Relaxed structures from a DFT study of Mg on Al's site at the threading edge (a-type) dislocation in AlN (P63mc)

They can include metastable forms and reference structures, such as a clean host or a free molecule. Learned potentials proposed many of the starting structures, and made any amorphous part.

The defect in the perfect supercell (Al335MgN336, charge +1, net moment 1.9 μB), relaxed in r2SCAN:
672
Lattice="17.088 -18.8346 0 20.1949 18.8346 0 0 0 9.9566" pbc="T T T"
N 15.528 -14.339 1.887
N 18.649 -14.339 1.887
N 21.753 -14.347 1.882
N 10.871 -11.658 1.883
N 13.975 -11.653 1.884
N 17.088 -11.655 1.882
N 20.201 -11.652 1.884
N 23.306 -11.657 1.883
N 9.319 -8.968 1.883
N 12.425 -8.965 1.883
N 15.533 -8.966 1.883
N 18.643 -8.966 1.883
N 21.751 -8.965 1.883
N 24.857 -8.967 1.883
N 7.767 -6.279 1.883
N 10.873 -6.277 1.883
N 13.98 -6.276 1.883
N 17.088 -6.276 1.882
N 20.196 -6.276 1.883
N 23.303 -6.276 1.883
N 26.409 -6.278 1.883
N 29.515 -6.279 1.883
N 6.215 -3.589 1.883
N 9.321 -3.587 1.883
N 12.428 -3.587 1.883
N 15.535 -3.587 1.882
N 18.642 -3.586 1.882
N 21.748 -3.586 1.883
N 24.855 -3.587 1.883
N 27.961 -3.588 1.882
N 31.068 -3.59 1.883
N 1.559 -0.908 1.887
N 4.663 -0.898 1.882
N 7.77 -0.896 1.883
N 10.876 -0.896 1.883
N 13.982 -0.896 1.883
N 17.088 -0.896 1.883
N 20.195 -0.896 1.883
N 23.301 -0.896 1.883
N 26.407 -0.897 1.883
N 29.513 -0.897 1.883
N 32.619 -0.899 1.882
N 35.723 -0.908 1.887
N 3.12 1.795 1.887
N 6.223 1.796 1.884
N 9.325 1.795 1.883
N 12.43 1.794 1.883
N 15.535 1.794 1.883
N 18.641 1.794 1.883
N 21.747 1.794 1.883
N 24.853 1.794 1.883
N 27.957 1.795 1.883
N 31.06 1.796 1.884
N 34.163 1.794 1.887
N 7.771 4.487 1.883
N 10.876 4.485 1.883
N 13.982 4.484 1.883
N 17.088 4.484 1.883
N 20.194 4.484 1.883
N 23.301 4.484 1.883
N 26.406 4.485 1.883
N 29.512 4.486 1.883
N 32.618 4.487 1.882
N 9.323 7.176 1.883
N 12.429 7.175 1.883
N 15.535 7.174 1.883
N 18.641 7.173 1.883
N 21.748 7.174 1.883
N 24.854 7.174 1.883
N 27.96 7.175 1.883
N 10.875 9.866 1.883
N 13.981 9.864 1.883
N 17.088 9.863 1.883
N 20.195 9.863 1.883
N 23.301 9.863 1.883
N 26.408 9.864 1.883
N 15.533 12.552 1.883
N 18.641 12.552 1.883
N 21.748 12.552 1.883
N 24.856 12.552 1.883
N 17.085 15.238 1.884
N 20.195 15.242 1.882
N 23.304 15.239 1.884
N 17.088 -17.04 2.058
Al 13.974 -15.243 2.47
Al 17.088 -15.197 2.48
Al 20.203 -15.242 2.47
Al 12.423 -12.553 2.472
Al 21.754 -12.552 2.472
Al 15.529 -12.541 2.471
Al 18.647 -12.541 2.471
Al 10.872 -9.863 2.472
Al 13.978 -9.858 2.473
Al 17.088 -9.859 2.471
Al 20.198 -9.858 2.472
Al 23.304 -9.863 2.472
Al 26.41 -9.865 2.472
Al 9.321 -7.174 2.472
Al 12.427 -7.172 2.472
Al 15.534 -7.171 2.472
Al 18.642 -7.171 2.472
Al 21.75 -7.171 2.472
Al 24.856 -7.173 2.472
Al 27.962 -7.175 2.472
Al 4.664 -4.49 2.473
Al 7.769 -4.485 2.472
Al 10.875 -4.483 2.472
Al 13.981 -4.483 2.472
Al 17.088 -4.482 2.472
Al 20.195 -4.482 2.472
Al 23.302 -4.483 2.472
Al 26.408 -4.484 2.471
Al 29.513 -4.486 2.472
Al 3.117 -1.805 2.471
Al 6.219 -1.796 2.471
Al 9.323 -1.794 2.472
Al 12.429 -1.793 2.472
Al 15.535 -1.793 2.472
Al 18.642 -1.793 2.472
Al 21.748 -1.793 2.472
Al 24.854 -1.793 2.472
Al 27.959 -1.795 2.472
Al 31.064 -1.797 2.471
Al 34.166 -1.806 2.471
Al 1.597 0.873 2.481
Al 4.676 0.895 2.472
Al 7.775 0.897 2.473
Al 10.878 0.897 2.472
Al 13.983 0.897 2.472
Al 17.088 0.897 2.472
Al 20.195 0.897 2.472
Al 23.3 0.897 2.472
Al 26.405 0.897 2.472
Al 29.508 0.896 2.473
Al 32.607 0.894 2.471
Al 35.686 0.872 2.479
Al 6.22 3.591 2.472
Al 9.324 3.589 2.472
Al 12.429 3.588 2.472
Al 15.535 3.587 2.472
Al 18.641 3.587 2.472
Al 21.748 3.587 2.472
Al 24.853 3.587 2.472
Al 27.959 3.588 2.472
Al 31.063 3.59 2.472
Al 7.771 6.28 2.472
Al 10.876 6.279 2.472
Al 13.982 6.278 2.472
Al 17.088 6.277 2.472
Al 20.195 6.277 2.472
Al 23.301 6.277 2.472
Al 26.407 6.278 2.472
Al 29.512 6.28 2.472
Al 12.428 8.968 2.472
Al 15.534 8.967 2.472
Al 18.641 8.967 2.472
Al 21.748 8.967 2.472
Al 24.855 8.967 2.472
Al 27.961 8.969 2.472
Al 13.979 11.657 2.472
Al 17.087 11.656 2.472
Al 20.195 11.655 2.472
Al 23.302 11.656 2.472
Al 26.41 11.657 2.472
Al 15.53 14.344 2.472
Al 18.64 14.344 2.472
Al 21.749 14.344 2.472
Al 20.194 17.032 2.47
N 13.977 -15.244 4.37
N 17.088 -15.242 4.387
N 20.2 -15.244 4.369
N 12.426 -12.554 4.372
N 21.75 -12.554 4.372
N 15.533 -12.55 4.371
N 18.643 -12.55 4.371
N 10.873 -9.864 4.372
N 13.98 -9.862 4.372
N 17.088 -9.862 4.372
N 20.196 -9.861 4.372
N 23.303 -9.864 4.372
N 26.409 -9.865 4.372
N 9.321 -7.175 4.372
N 12.427 -7.173 4.372
N 15.534 -7.173 4.372
N 18.642 -7.172 4.372
N 21.749 -7.172 4.372
N 24.855 -7.174 4.372
N 27.962 -7.175 4.372
N 4.663 -4.487 4.372
N 7.769 -4.485 4.372
N 10.875 -4.484 4.372
N 13.981 -4.483 4.372
N 17.088 -4.483 4.372
N 20.195 -4.483 4.372
N 23.302 -4.483 4.372
N 26.408 -4.484 4.372
N 29.514 -4.485 4.372
N 3.111 -1.798 4.371
N 6.216 -1.795 4.372
N 9.322 -1.794 4.372
N 12.429 -1.793 4.372
N 15.535 -1.793 4.372
N 18.641 -1.793 4.372
N 21.748 -1.793 4.372
N 24.854 -1.793 4.372
N 27.96 -1.794 4.372
N 31.066 -1.795 4.371
N 34.171 -1.798 4.371
N 1.558 0.895 4.387
N 4.666 0.896 4.371
N 7.771 0.897 4.372
N 10.876 0.897 4.372
N 13.982 0.897 4.372
N 17.088 0.897 4.372
N 20.194 0.897 4.372
N 23.3 0.897 4.372
N 26.406 0.897 4.372
N 29.511 0.896 4.372
N 32.616 0.895 4.371
N 35.725 0.894 4.386
N 6.217 3.589 4.372
N 9.323 3.588 4.372
N 12.429 3.587 4.372
N 15.535 3.587 4.372
N 18.641 3.587 4.372
N 21.748 3.587 4.372
N 24.854 3.587 4.372
N 27.96 3.588 4.372
N 31.066 3.588 4.372
N 7.769 6.279 4.372
N 10.875 6.278 4.372
N 13.981 6.278 4.372
N 17.088 6.277 4.372
N 20.195 6.277 4.372
N 23.301 6.278 4.372
N 26.408 6.278 4.372
N 29.514 6.279 4.372
N 12.427 8.968 4.372
N 15.534 8.968 4.372
N 18.641 8.967 4.372
N 21.748 8.968 4.372
N 24.855 8.968 4.372
N 27.962 8.969 4.372
N 13.98 11.658 4.372
N 17.087 11.657 4.372
N 20.195 11.657 4.372
N 23.302 11.658 4.372
N 26.41 11.658 4.372
N 15.532 14.347 4.372
N 18.64 14.347 4.372
N 21.749 14.347 4.372
N 20.195 17.036 4.37
Al 17.088 -17.041 4.971
Al 15.521 -14.34 4.96
Al 18.655 -14.339 4.96
Al 21.756 -14.346 4.962
Al 10.871 -11.657 4.961
Al 13.977 -11.653 4.961
Al 17.088 -11.654 4.962
Al 20.199 -11.653 4.961
Al 23.305 -11.656 4.961
Al 9.32 -8.968 4.961
Al 12.426 -8.965 4.961
Al 15.534 -8.965 4.961
Al 18.642 -8.965 4.961
Al 21.751 -8.965 4.961
Al 24.857 -8.967 4.961
Al 7.768 -6.279 4.961
Al 10.874 -6.277 4.961
Al 13.981 -6.276 4.961
Al 17.088 -6.276 4.961
Al 20.195 -6.276 4.961
Al 23.303 -6.276 4.961
Al 26.409 -6.278 4.961
Al 29.515 -6.279 4.961
Al 6.216 -3.589 4.961
Al 9.322 -3.587 4.961
Al 12.428 -3.587 4.961
Al 15.535 -3.586 4.961
Al 18.642 -3.586 4.961
Al 21.748 -3.586 4.961
Al 24.855 -3.587 4.961
Al 27.961 -3.588 4.961
Al 31.066 -3.59 4.961
Al 1.555 -0.913 4.96
Al 4.665 -0.899 4.962
Al 7.771 -0.897 4.961
Al 10.876 -0.897 4.961
Al 13.982 -0.897 4.961
Al 17.088 -0.897 4.961
Al 20.195 -0.897 4.961
Al 23.301 -0.897 4.961
Al 26.407 -0.897 4.961
Al 29.512 -0.898 4.961
Al 32.618 -0.9 4.962
Al 35.727 -0.913 4.96
Al 3.122 1.801 4.96
Al 6.221 1.795 4.961
Al 9.325 1.794 4.961
Al 12.43 1.794 4.961
Al 15.535 1.794 4.961
Al 18.641 1.794 4.961
Al 21.747 1.794 4.961
Al 24.853 1.794 4.961
Al 27.958 1.794 4.961
Al 31.062 1.794 4.961
Al 34.16 1.8 4.96
Al 7.771 4.486 4.961
Al 10.876 4.485 4.961
Al 13.982 4.484 4.961
Al 17.088 4.484 4.961
Al 20.195 4.484 4.961
Al 23.301 4.484 4.961
Al 26.407 4.485 4.961
Al 29.512 4.486 4.961
Al 32.616 4.488 4.962
Al 9.323 7.176 4.961
Al 12.428 7.175 4.961
Al 15.535 7.174 4.961
Al 18.641 7.174 4.961
Al 21.748 7.174 4.961
Al 24.854 7.174 4.961
Al 27.96 7.176 4.961
Al 10.875 9.866 4.961
Al 13.981 9.864 4.961
Al 17.088 9.863 4.961
Al 20.195 9.863 4.961
Al 23.302 9.864 4.961
Al 26.409 9.865 4.961
Al 15.533 12.553 4.961
Al 18.641 12.552 4.961
Al 21.749 12.552 4.961
Al 24.856 12.553 4.961
Al 17.085 15.24 4.961
Al 20.195 15.239 4.962
Al 23.305 15.241 4.961
N 17.088 -17.041 6.887
N 15.526 -14.343 6.855
N 18.65 -14.342 6.855
N 21.753 -14.347 6.861
N 10.872 -11.658 6.861
N 13.977 -11.655 6.86
N 17.088 -11.656 6.862
N 20.199 -11.654 6.859
N 23.305 -11.657 6.861
N 9.319 -8.968 6.861
N 12.425 -8.966 6.861
N 15.534 -8.966 6.861
N 18.642 -8.966 6.861
N 21.751 -8.965 6.861
N 24.857 -8.967 6.861
N 7.767 -6.279 6.861
N 10.873 -6.277 6.861
N 13.981 -6.277 6.861
N 17.088 -6.276 6.861
N 20.195 -6.276 6.861
N 23.303 -6.276 6.861
N 26.409 -6.278 6.861
N 29.515 -6.279 6.861
N 6.215 -3.589 6.861
N 9.321 -3.587 6.861
N 12.428 -3.587 6.861
N 15.535 -3.587 6.861
N 18.641 -3.586 6.861
N 21.748 -3.586 6.861
N 24.855 -3.587 6.861
N 27.961 -3.588 6.861
N 31.068 -3.589 6.861
N 1.555 -0.907 6.855
N 4.662 -0.898 6.862
N 7.769 -0.897 6.861
N 10.875 -0.896 6.861
N 13.982 -0.896 6.861
N 17.088 -0.896 6.861
N 20.195 -0.896 6.861
N 23.301 -0.897 6.861
N 26.407 -0.897 6.861
N 29.513 -0.897 6.861
N 32.62 -0.898 6.862
N 35.727 -0.908 6.855
N 3.117 1.798 6.855
N 6.22 1.795 6.86
N 9.324 1.795 6.861
N 12.429 1.794 6.861
N 15.535 1.794 6.861
N 18.641 1.794 6.861
N 21.747 1.794 6.861
N 24.853 1.794 6.861
N 27.958 1.794 6.861
N 31.063 1.795 6.859
N 34.165 1.798 6.855
N 7.771 4.486 6.861
N 10.876 4.485 6.861
N 13.982 4.484 6.861
N 17.088 4.484 6.861
N 20.194 4.484 6.861
N 23.301 4.484 6.861
N 26.407 4.485 6.861
N 29.512 4.485 6.861
N 32.618 4.487 6.862
N 9.323 7.176 6.861
N 12.429 7.175 6.861
N 15.535 7.174 6.861
N 18.641 7.174 6.861
N 21.748 7.174 6.861
N 24.854 7.174 6.861
N 27.96 7.175 6.861
N 10.875 9.866 6.861
N 13.981 9.864 6.861
N 17.088 9.864 6.861
N 20.195 9.863 6.861
N 23.301 9.864 6.861
N 26.408 9.865 6.861
N 15.533 12.553 6.861
N 18.641 12.553 6.861
N 21.748 12.553 6.861
N 24.856 12.553 6.861
N 17.086 15.241 6.859
N 20.194 15.242 6.862
N 23.303 15.242 6.86
Al 21.752 -12.552 7.45
Al 13.979 -9.86 7.45
Al 20.198 -9.859 7.45
Al 23.304 -9.863 7.45
Al 26.41 -9.865 7.45
Al 9.321 -7.174 7.45
Al 12.427 -7.172 7.45
Al 15.534 -7.172 7.45
Al 18.642 -7.172 7.45
Al 21.75 -7.172 7.45
Al 24.856 -7.173 7.45
Al 27.962 -7.175 7.45
Al 4.663 -4.489 7.45
Al 7.769 -4.485 7.45
Al 10.875 -4.483 7.45
Al 13.981 -4.483 7.45
Al 17.088 -4.482 7.45
Al 20.195 -4.482 7.45
Al 23.302 -4.483 7.45
Al 26.408 -4.484 7.45
Al 29.513 -4.486 7.45
Al 9.323 -1.794 7.45
Al 12.429 -1.793 7.45
Al 15.535 -1.793 7.45
Al 18.642 -1.793 7.45
Al 21.748 -1.793 7.45
Al 24.854 -1.793 7.45
Al 27.959 -1.795 7.45
Al 1.573 0.886 7.45
Al 7.773 0.897 7.45
Al 10.877 0.897 7.45
Al 13.982 0.897 7.45
Al 17.088 0.897 7.45
Al 20.195 0.897 7.45
Al 23.3 0.897 7.45
Al 26.406 0.897 7.45
Al 29.509 0.896 7.45
Al 12.429 3.588 7.45
Al 15.535 3.587 7.45
Al 18.641 3.587 7.45
Al 21.748 3.587 7.45
Al 24.854 3.587 7.45
Al 7.77 6.28 7.45
Al 10.876 6.279 7.45
Al 13.982 6.278 7.45
Al 17.088 6.277 7.45
Al 20.195 6.277 7.45
Al 23.301 6.277 7.45
Al 26.407 6.278 7.45
Al 12.428 8.968 7.45
Al 15.534 8.967 7.45
Al 18.641 8.967 7.45
Al 21.748 8.967 7.45
Al 24.855 8.968 7.45
Al 27.961 8.969 7.45
Al 13.979 11.657 7.45
Al 17.087 11.656 7.45
Al 20.195 11.656 7.45
Al 23.302 11.657 7.45
Al 26.41 11.658 7.45
Al 15.531 14.345 7.45
Al 13.976 -15.244 7.452
Al 17.089 -15.224 7.451
Al 20.201 -15.243 7.451
Al 12.424 -12.553 7.45
Al 15.531 -12.546 7.452
Al 18.645 -12.546 7.451
Al 10.873 -9.863 7.45
Al 17.088 -9.86 7.45
Al 3.113 -1.801 7.451
Al 6.218 -1.796 7.45
Al 31.064 -1.796 7.45
Al 34.169 -1.802 7.452
Al 4.671 0.896 7.451
Al 32.612 0.895 7.452
Al 35.709 0.885 7.452
Al 6.219 3.589 7.45
Al 9.324 3.588 7.45
Al 27.959 3.588 7.45
Al 31.064 3.588 7.45
Al 29.513 6.279 7.45
Al 18.639 14.345 7.45
Al 21.749 14.345 7.45
Al 20.194 17.035 7.452
N 17.089 -15.106 9.325
N 18.656 -12.527 9.35
N 13.977 -9.855 9.35
N 17.088 -9.857 9.35
N 20.2 -9.855 9.349
N 26.41 -9.865 9.35
N 12.427 -7.171 9.35
N 15.534 -7.171 9.35
N 18.642 -7.171 9.35
N 21.75 -7.17 9.35
N 24.856 -7.174 9.35
N 27.961 -7.176 9.35
N 4.666 -4.493 9.35
N 10.875 -4.483 9.35
N 13.981 -4.482 9.35
N 17.088 -4.482 9.35
N 20.195 -4.482 9.35
N 23.302 -4.483 9.35
N 26.407 -4.484 9.35
N 29.513 -4.487 9.35
N 9.324 -1.794 9.35
N 12.429 -1.793 9.35
N 15.535 -1.793 9.35
N 18.641 -1.793 9.35
N 21.748 -1.793 9.35
N 24.854 -1.793 9.35
N 27.958 -1.795 9.35
N 31.062 -1.798 9.35
N 34.158 -1.82 9.35
N 1.677 0.827 9.325
N 35.609 0.827 9.326
N 7.778 0.897 9.349
N 10.879 0.897 9.35
N 26.404 0.897 9.35
N 29.504 0.896 9.349
N 32.591 0.895 9.35
N 7.771 6.28 9.35
N 13.978 11.656 9.35
N 26.411 11.656 9.35
N 15.528 14.34 9.349
N 13.976 -15.244 9.353
N 20.2 -15.243 9.353
N 12.423 -12.552 9.35
N 21.754 -12.551 9.35
N 15.521 -12.528 9.35
N 10.873 -9.864 9.35
N 23.304 -9.863 9.35
N 9.321 -7.175 9.35
N 7.77 -4.486 9.35
N 3.124 -1.819 9.35
N 6.221 -1.797 9.35
N 4.692 0.896 9.35
N 13.983 0.897 9.35
N 17.088 0.897 9.35
N 20.194 0.897 9.35
N 23.3 0.897 9.35
N 6.22 3.59 9.35
N 9.324 3.588 9.35
N 12.429 3.588 9.35
N 15.535 3.587 9.35
N 18.641 3.587 9.35
N 21.747 3.587 9.35
N 24.853 3.587 9.35
N 27.959 3.588 9.35
N 31.063 3.59 9.35
N 10.876 6.278 9.35
N 13.981 6.277 9.35
N 17.088 6.277 9.35
N 20.194 6.277 9.35
N 23.301 6.277 9.35
N 26.407 6.278 9.35
N 29.513 6.28 9.35
N 12.427 8.968 9.35
N 15.534 8.967 9.35
N 18.641 8.967 9.35
N 21.748 8.967 9.35
N 24.855 8.968 9.35
N 27.962 8.968 9.35
N 17.087 11.656 9.35
N 20.195 11.655 9.35
N 23.302 11.656 9.35
N 18.64 14.343 9.35
N 21.749 14.344 9.351
N 20.194 17.035 9.353
Mg 17.086 -17.041 9.862
Al 15.523 -14.322 9.938
Al 18.653 -14.32 9.938
Al 21.757 -14.345 9.938
Al 10.869 -11.656 9.939
Al 23.308 -11.655 9.939
Al 13.969 -11.645 9.941
Al 17.088 -11.65 9.937
Al 20.207 -11.644 9.94
Al 9.319 -8.968 9.939
Al 12.423 -8.962 9.939
Al 15.533 -8.963 9.939
Al 18.643 -8.963 9.939
Al 21.753 -8.962 9.939
Al 24.858 -8.967 9.939
Al 7.768 -6.279 9.939
Al 10.873 -6.276 9.939
Al 13.981 -6.275 9.939
Al 17.088 -6.275 9.939
Al 20.196 -6.275 9.939
Al 23.303 -6.275 9.939
Al 26.409 -6.278 9.939
Al 29.514 -6.28 9.939
Al 6.217 -3.591 9.939
Al 9.322 -3.587 9.939
Al 12.428 -3.586 9.939
Al 15.535 -3.586 9.939
Al 18.642 -3.586 9.939
Al 21.748 -3.586 9.939
Al 24.855 -3.587 9.939
Al 27.96 -3.588 9.939
Al 31.065 -3.592 9.939
Al 1.571 -0.921 9.938
Al 4.668 -0.901 9.937
Al 7.773 -0.897 9.939
Al 10.877 -0.897 9.939
Al 13.982 -0.897 9.939
Al 17.088 -0.897 9.939
Al 20.195 -0.896 9.939
Al 23.301 -0.897 9.939
Al 26.406 -0.897 9.939
Al 29.51 -0.898 9.939
Al 32.614 -0.902 9.936
Al 35.709 -0.92 9.937
Al 3.138 1.79 9.938
Al 6.233 1.798 9.941
Al 9.329 1.795 9.94
Al 12.431 1.794 9.939
Al 15.536 1.794 9.939
Al 18.641 1.794 9.939
Al 21.747 1.794 9.939
Al 24.852 1.794 9.939
Al 27.954 1.795 9.939
Al 31.05 1.796 9.941
Al 34.146 1.788 9.937
Al 7.773 4.488 9.939
Al 10.877 4.485 9.939
Al 13.982 4.484 9.939
Al 17.088 4.484 9.939
Al 20.195 4.484 9.939
Al 23.3 4.484 9.939
Al 26.406 4.485 9.939
Al 29.51 4.487 9.939
Al 32.614 4.489 9.938
Al 9.324 7.177 9.939
Al 12.429 7.175 9.939
Al 15.535 7.174 9.939
Al 18.641 7.173 9.939
Al 21.748 7.173 9.939
Al 24.854 7.174 9.939
Al 27.96 7.176 9.939
Al 10.875 9.866 9.939
Al 13.98 9.863 9.939
Al 17.087 9.862 9.939
Al 20.195 9.862 9.939
Al 23.302 9.863 9.939
Al 26.409 9.864 9.939
Al 15.531 12.549 9.939
Al 18.641 12.55 9.939
Al 21.748 12.55 9.939
Al 24.858 12.55 9.94
Al 17.081 15.229 9.94
Al 20.194 15.238 9.938
Al 23.308 15.23 9.941
